Relaxed structures: amorphous Zr58W28Ni14

A learned potential made each cell by melting and quenching, and DFT then relaxed it at 0 K.

A cell of the glass, with its volume free (14 Ni, 28 W and 58 Zr atoms), relaxed in r2SCAN:
100
Lattice="12.4822 0 0 0 12.4822 0 0 0 12.4822" pbc="T T T"
Ni 2.321 6.197 0.032
W 2.821 8.519 0.039
Zr 12.461 5.456 0.314
Zr 2.647 3.714 0.645
Zr 6.127 4.024 0.673
W 5.27 8.842 0.709
Ni 11.224 9.593 0.708
Zr 4.381 1.227 0.761
W 1.319 0.791 0.943
Zr 10.851 12.381 0.992
W 6.984 6.828 1.065
W 8.934 5.122 1.377
Zr 8.237 9.637 1.437
W 0.923 10.717 1.618
Zr 7.73 0.18 1.854
Zr 11.303 3.014 1.959
W 11.132 7.163 2.059
W 1.018 8.116 2.089
Zr 3.96 6.503 2.153
Ni 6.121 2.023 2.325
W 5.495 11.107 2.315
W 3.433 9.493 2.584
W 1.465 2.488 2.863
Zr 8.413 3.047 3.039
W 8.786 7.334 3.107
Zr 0.772 5.264 3.238
Zr 10.912 10.071 3.21
Zr 3.136 0.128 3.276
Zr 4.199 3.184 3.457
Zr 6.521 5.306 3.597
Zr 6.153 8.425 3.596
Zr 0.049 0.322 3.851
Zr 9.654 0.687 4.129
W 9.868 5.252 4.111
W 1.562 10.354 4.099
Zr 7.639 10.894 4.437
W 3.236 5.316 4.76
Zr 11.342 7.514 4.826
Zr 6.318 1.187 4.863
Zr 2.066 7.713 4.894
Zr 11.358 3.148 5.039
Ni 8.952 8.941 5.032
Zr 4.472 10.72 5.16
Zr 1.903 2.839 5.642
Ni 10.143 11.151 5.566
W 4.833 7.17 5.718
Ni 4.213 1.235 6.007
W 0.271 5.405 5.997
Zr 7.693 6.68 6.028
Zr 8.371 3.397 6.092
Zr 12.439 10.136 6.082
Zr 5.255 4.157 6.335
Zr 2.118 12.285 6.559
Zr 11.462 0.672 6.8
Zr 6.489 9.335 6.976
Zr 8.266 0.112 7.159
Zr 10.055 5.654 7.329
Zr 2.73 5.559 7.447
Zr 3.136 9.239 7.51
Zr 9.708 9.544 7.559
W 5.235 11.95 7.844
Zr 0.217 7.477 7.865
W 6.404 2.153 7.96
Zr 12.382 3.47 8.004
W 7.283 4.889 8.309
W 5.299 6.89 8.252
Zr 3.494 2.088 8.377
Zr 0.095 10.379 8.828
W 0.844 1.012 9.023
Zr 9.43 2.951 9.041
W 4.774 4.488 9.229
Zr 7.947 7.756 9.195
W 7.355 10.796 9.249
W 2.822 11.663 9.3
Ni 10.601 7.939 9.47
Zr 10.51 0.214 9.656
W 7.575 0.812 9.859
Zr 2.624 7.226 9.877
Zr 11.419 5.549 9.961
Zr 4.911 9.415 10.084
W 5.003 0.38 10.228
Zr 2.028 4.25 10.28
Ni 2.083 9.576 10.302
Ni 6.784 3.194 10.358
Zr 8.042 5.287 10.961
Zr 9.771 10.096 10.981
W 2.447 1.364 11.074
Ni 4.512 2.907 11.124
Zr 12.216 2.395 11.395
Zr 4.974 6.351 11.424
Zr 0.4 11.549 11.372
Zr 0.063 8.278 11.543
Ni 7.233 8.513 11.555
Ni 10.348 4.354 11.852
Ni 8.751 12.258 11.852
Zr 6.481 11.162 11.968
Ni 6.621 1.492 12.133
Zr 9.686 7.336 12.207
Zr 8.994 2.393 12.281
Zr 3.351 11.202 12.42

A cell of the glass, with its volume free (14 Ni, 28 W and 58 Zr atoms), relaxed in r2SCAN:
100
Lattice="12.4638 0 0 0 12.4638 0 0 0 12.4638" pbc="T T T"
W 5.763 11.693 0.134
W 8.44 11.215 0.219
Zr 9.38 8.492 0.347
W 8.751 5.098 0.384
W 1.032 10.315 0.376
Zr 6.559 6.842 0.647
Ni 12.018 8.28 1.008
Ni 10.999 10.47 1.028
Zr 0.926 0.844 1.17
Zr 11.274 3.528 1.245
Zr 6.05 3.664 1.305
W 6.749 9.727 1.433
Zr 3.466 5.844 1.486
Zr 4.147 1.49 1.624
W 1.891 3.435 1.554
Zr 10.301 0.501 1.782
W 3.044 11.172 1.875
Zr 0.477 5.973 2.004
W 1.915 8.579 2.063
Zr 7.383 0.597 2.206
W 10.063 6.353 2.159
Ni 8.036 7.802 2.726
Zr 8.765 3.35 2.795
Zr 4.692 8.31 2.821
Zr 9.029 10.334 3.028
Zr 0.199 11.056 3.136
Zr 5.313 11.454 3.299
W 2.363 0.66 3.537
Zr 6.787 5.561 3.705
Zr 11.592 8.315 3.656
Zr 12.018 1.665 3.86
W 1.193 4.056 3.954
Zr 3.797 3.838 4.246
W 9.275 1.071 4.349
Zr 2.24 6.933 4.271
Zr 10.999 4.636 4.374
Zr 6.413 2.45 4.599
Zr 2.876 10.112 4.589
Ni 4.694 6.47 4.697
Zr 6.724 8.751 4.829
Zr 9.279 6.819 5.048
Zr 10.607 11.225 5.428
Zr 7.365 11.927 5.404
Ni 1.709 2.134 5.555
Zr 3.963 0.582 5.754
W 8.429 4.015 5.811
W 1.024 12.149 5.757
W 0.533 9.558 5.889
Ni 5.119 10.563 5.879
Zr 0.082 6.635 6.128
Ni 2.927 5.396 6.204
Ni 8.658 9.639 6.347
Ni 8.234 1.725 6.585
Zr 11.022 1.736 6.745
Zr 5.689 4.853 6.741
Zr 4.263 7.884 6.821
Zr 0.782 4.026 6.919
W 3.489 2.944 7.298
Zr 7.715 7.233 7.34
Zr 10.75 8.499 7.344
Zr 10.162 4.982 7.619
Zr 3.122 10.929 7.682
W 9.11 12.08 7.691
Zr 5.948 1.089 7.912
W 1.324 1.151 7.977
Zr 6.483 10.058 7.998
Zr 12.086 11.247 8.262
Zr 1.43 8.355 8.354
Ni 7.659 4.875 8.523
Zr 3.009 5.699 8.845
Zr 8.628 2.489 9.002
W 5.822 6.736 9.145
W 4.941 3.666 9.222
Ni 10.725 0.813 9.302
W 3.521 1.061 9.343
W 11.897 2.982 9.297
Ni 1.944 3.407 9.401
Zr 12.26 5.954 9.421
W 4.019 8.689 9.557
Zr 9.36 9.898 9.565
W 4.845 11.28 10.11
Zr 7.719 12.09 10.085
Zr 9.027 6.824 10.206
Zr 1.945 10.631 10.322
Zr 11.716 8.955 10.749
W 10.15 4.229 10.834
Zr 1.237 1.265 10.874
Zr 6.883 4.541 10.947
Zr 6.67 9.068 10.95
Zr 5.651 1.605 11.153
W 4.507 6.406 11.242
Zr 11.008 11.926 11.417
Ni 11.278 2.044 11.605
Zr 3.432 3.655 11.588
Zr 1.678 7.29 11.611
W 0.645 4.286 11.712
Ni 3.239 12.218 12.022
W 11.297 6.22 12.138
Zr 8.614 2.033 12.232
Zr 4.006 9.19 12.426

A cell of the glass, with its volume free (14 Ni, 28 W and 58 Zr atoms), relaxed in r2SCAN:
100
Lattice="12.4502 0 0 0 12.4502 0 0 0 12.4502" pbc="T T T"
Zr 8.444 4.332 0.474
Zr 6.342 9.205 0.529
W 3.966 7.041 0.555
Zr 3.142 9.831 0.659
Zr 1.539 1.961 0.831
W 11.354 2.945 0.77
W 11.567 7.686 0.775
Zr 3.511 4.24 0.876
W 4.249 0.959 1.029
Zr 7.116 12.402 1.363
Zr 11.507 0.092 1.46
W 0.386 9.826 1.68
Zr 1.503 7.012 1.871
Zr 9.816 10.006 1.944
Ni 4.863 11.04 2.051
Zr 6.178 6.251 2.242
Zr 6.18 3.044 2.282
Zr 8.888 7.158 2.282
W 1.267 4.224 2.404
Zr 9.43 2.148 2.586
Zr 11.053 4.988 2.555
W 4.336 8.381 2.812
Zr 2.22 12.056 2.879
W 3.304 2.507 3.129
Ni 8.36 4.474 3.121
Zr 6.959 9.688 3.221
Zr 5.498 0.61 3.833
Zr 11.464 7.71 3.828
W 11.568 10.753 3.821
Zr 0.323 2.223 3.923
Zr 3.604 5.867 3.893
Zr 1.813 9.086 4.036
Ni 0.919 5.855 4.183
Ni 10.878 0.644 4.321
Zr 8.646 12.049 4.274
Ni 6.493 5.103 4.488
Ni 10.179 3.391 4.757
W 9.205 8.993 4.869
Zr 4.463 10.485 4.857
Zr 8.947 6.004 5.15
Zr 7.887 2.675 5.333
Zr 4.919 3.303 5.288
Zr 6.051 7.637 5.382
W 2.986 1.206 5.486
W 2.183 4.073 5.655
Zr 0.618 12.053 5.674
Ni 12.073 9.345 5.799
Zr 11.822 4.704 6.042
Ni 3.622 8.061 5.993
W 7.199 10.455 6.031
Zr 1.056 7.148 6.377
Zr 5.532 0.349 6.716
Zr 10.777 1.587 6.707
Zr 10.148 10.838 6.821
Ni 8.189 0.465 6.857
W 6.582 5.016 6.966
W 3.821 5.686 6.986
W 10.451 7.631 6.992
Zr 2.382 10.171 6.97
W 1.277 2.198 7.159
W 8.005 8.401 7.463
Ni 6.855 2.594 7.639
Zr 9.313 4.383 7.662
Zr 5.163 9.805 8.093
Zr 4.025 3.054 8.172
Zr 1.309 5.101 8.513
Zr 0.034 9.27 8.475
Ni 11.789 2.945 8.608
W 2.853 7.738 8.574
W 7.686 11.125 8.649
Zr 3.291 0.157 8.686
Zr 5.715 6.825 8.699
Zr 0.318 12.315 8.735
W 6.129 0.774 9.304
Zr 8.905 1.462 9.266
W 9.711 9.233 9.337
Ni 10.36 11.656 9.253
Zr 8.556 6.433 9.532
Zr 11.456 6.934 9.842
Zr 6.818 3.841 9.859
W 2.53 10.088 9.876
Zr 1.706 2.591 10.155
W 7.088 9.006 10.185
Zr 3.636 5.339 10.435
Zr 10.409 3.99 10.454
W 4.473 8.414 10.73
Zr 11.558 1.156 10.958
W 4.254 2.065 11.063
Zr 5.206 11.383 11.131
Zr 1.552 7.874 11.32
Zr 11.743 10.221 11.405
Zr 8.613 11.442 11.357
W 6.644 1.652 11.723
Zr 6.473 6.469 11.676
Zr 1.941 12.15 11.677
Zr 9.25 8.202 11.93
Zr 0.569 4.983 12.05
W 9.196 1.745 12.176
Ni 10.394 5.763 12.245
Ni 5.739 4.06 12.279

A cell of the glass, with its volume free (14 Ni, 28 W and 58 Zr atoms), relaxed in r2SCAN:
100
Lattice="12.4631 0 0 0 12.4631 0 0 0 12.4631" pbc="T T T"
Zr 5.724 0.21 0.232
W 7.505 2.587 0.211
W 9.139 4.729 0.173
W 1.879 8.156 0.38
Zr 10.131 1.839 0.535
Zr 2.779 10.975 0.543
Zr 5.203 9.151 0.666
Zr 0.356 0.614 0.756
Ni 0.587 3.032 0.889
Zr 8.175 11.136 0.859
Zr 10.265 9.081 1.022
Zr 3.187 1.553 1.127
Zr 1.346 5.443 1.159
W 0.214 10.121 1.259
Zr 6.496 5.44 1.468
Ni 3.61 6.965 1.861
W 11.158 4.35 1.954
Ni 7.307 8.697 2.057
Zr 4.001 4.24 2.224
Zr 8.891 6.736 2.349
W 10.881 11.779 2.267
W 6.135 2.269 2.355
Ni 4.169 11.023 2.523
Zr 11.942 7.31 2.88
Zr 8.623 3.651 2.968
Zr 8.561 0.601 3.152
Zr 2.248 8.943 3.18
W 11.403 1.847 3.284
Zr 1.568 2.765 3.331
Zr 1.336 12.034 3.414
Zr 5.276 7.831 3.664
Zr 9.292 9.778 3.652
Zr 6.332 10.948 3.662
Ni 12.039 9.81 3.779
Zr 4.334 1.009 4.017
Zr 2.484 6.007 4.222
Ni 7.122 6.057 4.4
Zr 5.952 3.887 4.665
Zr 12.117 4.628 4.923
Ni 7.665 8.409 4.983
W 3.757 10.633 4.964
Zr 9.552 6.159 5.109
W 6.977 1.338 5.282
Zr 11.151 12.058 5.25
W 0.348 7.575 5.421
Zr 9.608 2.48 5.524
W 0.218 2.016 5.731
W 1.188 10.22 5.744
W 2.404 0.403 5.921
Zr 2.861 3.343 5.989
W 3.008 8.171 5.997
Zr 8.208 11.233 6.046
Zr 4.944 6.01 6.389
Zr 10.539 9.164 6.385
Zr 5.729 9.111 6.611
W 5.515 11.997 6.572
W 11.067 6.588 7.239
Zr 1.516 5.691 7.328
Zr 5.261 2.227 7.447
Ni 11.039 1.19 7.478
Zr 8.101 7.443 7.477
Zr 7.656 4.202 7.605
Zr 0.706 12.191 7.772
Zr 10.902 3.773 7.934
Zr 3.366 10.389 8.044
Zr 8.361 1.104 8.078
Ni 3.441 0.433 8.207
Zr 0.721 8.693 8.166
W 3.542 7.371 8.533
Zr 1.44 2.682 8.667
Ni 6.044 6.266 8.685
Zr 7.873 10.357 8.825
Zr 10.737 11.093 8.921
Zr 4.056 4.427 9.237
W 10.07 8.433 9.231
W 5.977 12.296 9.311
Ni 11.831 6.442 9.488
Zr 9.414 5.789 9.839
Zr 5.747 8.492 9.868
Zr 11.276 1.255 10.11
W 6.442 2.246 10.096
W 9.023 2.996 10.344
Zr 1.573 6.203 10.443
Zr 3.606 1.337 10.517
W 2.928 8.817 10.61
Zr 1.183 11.466 10.567
W 4.283 11 10.728
Zr 6.836 4.98 10.765
W 8.445 0.257 10.896
Zr 12.155 8.961 11.033
Ni 9.208 9.957 11.018
Ni 1.102 1.813 11.152
Zr 11.808 4.05 11.152
Ni 6.754 10.551 11.219
W 2.514 3.798 11.627
Zr 4.221 6.31 11.832
Zr 7.959 7.765 11.955
W 10.785 11.556 11.958
W 5.009 3.322 12.204
Zr 11.212 6.627 12.398

A cell of the glass, with its volume free (14 Ni, 28 W and 58 Zr atoms), relaxed in r2SCAN:
100
Lattice="12.4602 0 0 0 12.4602 0 0 0 12.4602" pbc="T T T"
W 8.958 5.88 0.201
Zr 1.328 6.48 0.242
Zr 0.694 1.423 0.38
Zr 6.256 7.895 0.357
W 7.641 10.466 0.381
Zr 8.872 0.494 0.547
Zr 4.63 10.895 0.75
Ni 10.576 2.01 0.875
Ni 3.534 8.032 0.986
Ni 12.118 8.207 1.135
Zr 1.537 9.812 1.13
W 6.643 5.164 1.159
W 3.645 2.119 1.276
Ni 2.381 12.23 1.302
Zr 9.443 8.393 1.474
W 6.334 2.636 1.803
Zr 3.874 5.402 1.878
W 1.45 4.004 2.022
Zr 11.393 5.813 2.24
W 6.792 0.041 2.318
Zr 8.936 3.846 2.267
Zr 11.798 12.212 2.459
W 9.12 10.98 2.677
W 11.714 2.757 2.838
Ni 5.649 7.058 2.96
Zr 6.559 9.706 2.965
W 1.283 7.14 3.107
W 1.561 1.369 3.254
Zr 8.256 6.721 3.365
Zr 3.696 8.721 3.439
Zr 11.754 9.411 3.419
Ni 2.09 10.849 3.369
Zr 4.269 12.432 3.436
Zr 9.251 1.171 3.653
Zr 3.864 3.06 3.833
Zr 6.293 5.042 4.442
Zr 6.741 2.156 4.635
Zr 0.764 4.15 4.7
Zr 3.183 5.931 4.908
Zr 11.287 6.936 4.928
Ni 10.463 11.524 4.867
Zr 8.982 9.278 5.037
Zr 9.976 3.977 5.13
W 1.466 8.763 5.162
Zr 7.204 11.648 5.288
Zr 11.765 1.415 5.461
Zr 0.974 11.5 5.51
Zr 6.198 8.203 5.635
W 2.375 1.304 5.672
Ni 4.899 0.744 5.919
Zr 4.04 10.793 5.928
Ni 8.945 1.817 6.3
Zr 8.856 6.551 6.512
W 3.517 7.987 6.607
Zr 4.483 3.178 6.738
Zr 11.435 9.649 6.693
Ni 6.77 1.635 7.194
Ni 11.128 5.089 7.204
Zr 0.631 6.851 7.272
Zr 1.224 3.251 7.447
Ni 2.824 5.353 7.414
Zr 7.835 3.892 7.625
Zr 9.689 12.207 7.553
Zr 5.45 6.02 7.765
Zr 7.984 9.45 8.089
W 0.12 0.355 8.18
Zr 10.801 2.675 8.25
W 4.773 9.461 8.237
Zr 1.808 9.992 8.158
Zr 3.002 0.554 8.256
Zr 6.178 12.097 8.396
W 10.625 7.815 8.537
Ni 7.924 6.778 8.724
W 2.864 7.207 9.042
W 8.252 1.477 9.489
W 5.96 2.539 9.535
Zr 3.53 3.82 9.527
W 10.914 10.4 9.454
Zr 9.943 5.372 9.642
Zr 0.705 5.252 9.847
W 5.839 7.829 9.829
W 0.942 2.131 10.028
Ni 4.138 11.421 10.019
Zr 0.359 8.427 10.317
W 8.599 11.41 10.341
Zr 10.862 0.764 10.646
Zr 6.778 5.331 10.586
W 6.288 10.161 10.628
Zr 1.032 11.564 10.716
Zr 8.805 8.356 10.826
Zr 3.406 9.204 10.987
Zr 3.355 1.029 11.27
Zr 3.962 6.173 11.398
Zr 6.228 0.564 11.623
Zr 8.364 3.186 11.723
W 11.082 6.858 11.769
W 5.137 3.439 11.99
W 2.23 3.76 12.056
Zr 11.62 4.003 12.186
Zr 10.836 10.442 12.324

A cell of the glass, with its volume free (14 Ni, 28 W and 58 Zr atoms), relaxed in r2SCAN:
100
Lattice="12.4585 0 0 0 12.4585 0 0 0 12.4585" pbc="T T T"
Zr 7.136 8.668 0.028
W 10.055 2.2 0.247
Zr 7.857 12.008 0.24
W 10.148 9.515 0.353
W 2.658 0.437 0.599
Zr 3.149 5.555 0.989
W 6.302 6.091 1.092
W 10.711 7.062 1.295
Zr 0.325 10.663 1.362
Zr 12.365 1.445 1.722
W 5.772 3.69 1.941
Ni 3.275 10.786 1.91
Zr 2.781 2.764 2.035
Zr 3.031 8.365 2.103
Ni 8.303 9.991 2.097
Zr 9.072 4.647 2.15
Zr 12.351 4.646 2.288
Zr 9.969 12.032 2.312
Zr 7.986 1.906 2.408
Zr 5.009 0.454 2.511
Zr 8.222 7.532 2.823
W 0.419 7.452 2.912
W 10.891 9.266 3
Zr 5.816 9.627 3.051
W 1.968 0.028 3.196
Ni 7.389 11.931 3.154
W 5.063 6.707 3.302
W 6.861 5.039 3.903
Zr 2.465 5.45 4.022
W 1.373 9.704 4.026
Zr 4.398 3.018 4.317
Zr 10.544 2.749 4.458
Zr 10.77 6.652 4.477
W 3.685 10.848 4.476
Zr 11.485 11.984 4.532
Zr 1.12 2.383 4.831
Zr 8.711 10.158 4.778
Ni 0.231 5.039 4.967
W 3.691 7.85 5.086
W 8.976 0.66 5.213
Ni 3.509 0.847 5.237
Zr 7.134 2.66 5.239
Ni 1.072 7.378 5.308
W 11.747 9.261 5.457
Zr 6.234 12.185 5.456
Zr 6.74 7.589 5.664
Zr 8.836 5.088 5.962
Zr 1.311 11.776 5.962
Zr 4.894 5.294 6.106
Ni 5.087 9.647 6.075
Ni 2.745 3.625 6.413
Zr 2.221 9.206 6.969
Zr 11.843 4.049 7.095
Zr 9.495 8.215 7.064
Ni 2.137 1.277 7.285
Zr 2.087 5.946 7.328
Zr 11.661 1.126 7.36
Zr 4.749 2.143 7.409
W 9.3 2.635 7.379
W 12.077 7.246 7.455
Zr 4.065 11.705 7.503
Zr 9.278 11.733 7.472
Ni 7.269 1.155 7.603
Zr 6.855 9.873 7.765
Ni 10.127 5.786 8.036
Zr 6.96 4.413 8.121
Zr 11.668 9.914 8.258
Zr 4.606 7.536 8.383
W 4.225 4.322 8.876
Zr 1.751 3.004 9.026
Zr 1.333 11.64 9.002
Zr 7.854 7.337 9.354
Zr 1.476 8.247 9.646
Ni 11.086 12.049 9.591
W 3.785 10.207 9.721
Zr 6.291 12.036 9.673
Zr 9.272 4.482 9.944
Zr 0.083 5.366 9.892
W 6.175 2.484 9.991
Zr 8.738 1.231 10.074
Zr 11.473 2.344 10.241
Ni 6.075 9.141 10.183
Zr 3.496 0.72 10.338
Zr 8.953 10.241 10.278
W 2.931 5.792 10.386
Zr 10.78 7.619 10.397
Zr 5.987 5.82 10.825
Ni 12.073 10.136 11.025
W 0.644 0.293 11.496
Zr 3.968 8.044 11.691
W 2.165 10.492 11.665
Zr 4.207 3.466 11.779
W 10.635 12.124 12.04
Zr 1.141 3.409 12.069
W 5.684 1.306 12.245
Zr 7.596 3.52 12.205
W 8.664 6.453 12.2
W 10.858 4.832 12.279
Zr 4.967 11.002 12.336
Zr 0.752 7.365 12.433
